Relaxed surfaces of CuGaAs2Se2 (Cm)

Miller indices refer to the conventional cell with roughly a = 13.4 Å, b = 3.8 Å, c = 5.8 Å, beta = 107.1°. A slab's termination, or an adsorbate's site, needn't be the most stable one. Unless it was free, the lattice is the bulk crystal's, which may come from another functional.

A (001) slab (12 As, 6 Cu, 6 Ga and 12 Se atoms), relaxed in r2SCAN with the first 18 atoms held:
36
Lattice="6.8078 0 0 -2.0918 7.2516 0 0 0 31.4982" pbc="T T F"
Se 1.54 0.444 12.034
Se 0.494 4.07 12.034
Cu 3.711 1.07 12.856
Cu 2.665 4.696 12.856
Se 3.327 2.923 14.368
Se 2.281 6.549 14.368
As 5.607 3.581 14.993
As 4.561 7.207 14.993
Ga 2.048 2.554 16.467
Ga 1.002 6.18 16.467
As -0.35 1.863 16.603
As -1.396 5.488 16.603
Se 3.128 0.902 17.82
Se 2.082 4.528 17.82
Cu 5.299 1.529 18.642
Cu 4.253 5.154 18.642
Se 4.915 3.381 20.154
Se 3.869 7.007 20.154
Cu 0.996 4.213 8.275
Se 1.786 2.192 8.578
Se 0.565 6.338 8.588
As 4.05 3.117 9.161
As 2.974 6.769 9.161
Ga 0.496 2.098 10.685
Ga -0.582 5.732 10.691
As 4.894 1.413 10.782
As 3.807 5.028 10.771
As 1.49 0.319 20.599
As 0.375 4.172 20.581
As 1.382 2.396 22.023
As 0.118 5.914 22.329
Ga 2.522 6.556 22.292
Ga 3.732 3.091 22.372
Cu -0.279 1.883 23.398
Se 3.84 5.08 23.608
Se 4.434 1.261 23.818

A (001) slab (6 As, 3 Cu, 3 Ga and 6 Se atoms), relaxed in r2SCAN with the first 8 atoms held:
18
Lattice="3.7736 0 0 1.8868 6.5411 0 0 0 29.9866" pbc="T T F"
Cu 3.774 3.862 11.344
Se 1.887 4.007 12.856
As 1.887 6.38 13.482
Ga 1.887 2.675 14.956
As 1.887 0.18 15.092
Se 3.774 3.255 16.309
Cu 3.774 5.515 17.131
Se 1.887 5.659 18.642
Se 1.887 2.313 7.26
As 1.887 4.647 7.73
Ga 1.887 1.075 9.295
As 3.774 5.107 9.328
Se 3.774 1.551 10.724
As 3.774 1.533 18.822
As 1.887 2.009 20.383
Ga 1.887 4.43 20.803
Cu 1.887 0.303 21.807
Se 3.774 4.679 22.356

A (201) slab (8 As, 4 Cu, 4 Ga and 8 Se atoms), relaxed in r2SCAN with the first 12 atoms held:
24
Lattice="3.7736 0 0 1.8868 10.0308 0 0 0 27.0097" pbc="T T F"
Ga 3.774 2.712 10.843
Cu 1.887 6.286 10.981
As 3.774 9.576 11.275
Se 1.887 3.966 11.614
Se 3.774 7.276 12.133
As 3.774 0.752 12.394
Ga 3.774 7.4 14.616
Cu 3.774 0.943 14.754
As 1.887 4.233 15.048
Se 1.887 8.654 15.387
Se 1.887 1.933 15.906
As 3.774 5.44 16.167
Se 3.774 9.458 6.464
As 3.774 5.389 7.63
Ga 1.887 8.764 7.741
Se 3.774 1.826 8.655
As 1.887 6.494 8.684
Cu 1.887 0.321 8.82
Ga 1.887 2.169 18.466
Cu 3.774 5.811 18.508
As 1.887 9.083 18.564
Se 3.774 3.469 19.192
Se 1.887 6.866 19.437
As 1.887 0.1 19.82

A (100) slab (4 As, 2 Cu, 2 Ga and 4 Se atoms), relaxed in r2SCAN with the first 4 atoms held:
12
Lattice="3.7736 0 0 0 6.0175 0 0 0 24.9998" pbc="T T F"
As 0 4.73 11.526
As 1.887 0.354 11.64
Cu 1.887 1.984 13.36
Se 0 3.477 13.636
Se 1.887 5.444 7.267
Cu 0 4.255 7.872
Ga 1.887 0.872 9.146
Se 0 2.344 9.177
Se 1.887 0.548 15.379
Ga 0 5.046 15.509
As 0 3.899 17.695
As 1.887 2.37 17.809

A (100) slab (8 As, 4 Cu, 4 Ga and 8 Se atoms), relaxed in r2SCAN with the first 8 atoms held:
24
Lattice="3.7736 0 0 0 12.035 0 0 0 26.905" pbc="T T F"
Cu 1.887 5.577 11.412
Cu 1.887 11.594 11.412
Se 0 1.052 11.689
Se 0 7.07 11.689
Se 1.887 4.166 13.36
Se 1.887 10.183 13.36
Ga 0 2.706 13.546
Ga 0 8.723 13.546
Se 0 10.72 6.048
Ga 1.887 10.397 7.383
As 0 2.477 9.561
As 1.887 4.062 9.607
As 0 8.266 9.568
As 1.887 9.932 9.771
As 1.887 6.273 15.843
As 0 2.139 15.892
As 1.887 0.564 16.016
As 0 7.94 15.974
Cu 0 3.623 17.808
Cu 0 9.517 17.78
Se 1.887 5.071 17.914
Ga 1.887 0.515 18.509
Se 1.887 10.16 18.981
Se 0 1.748 19.424
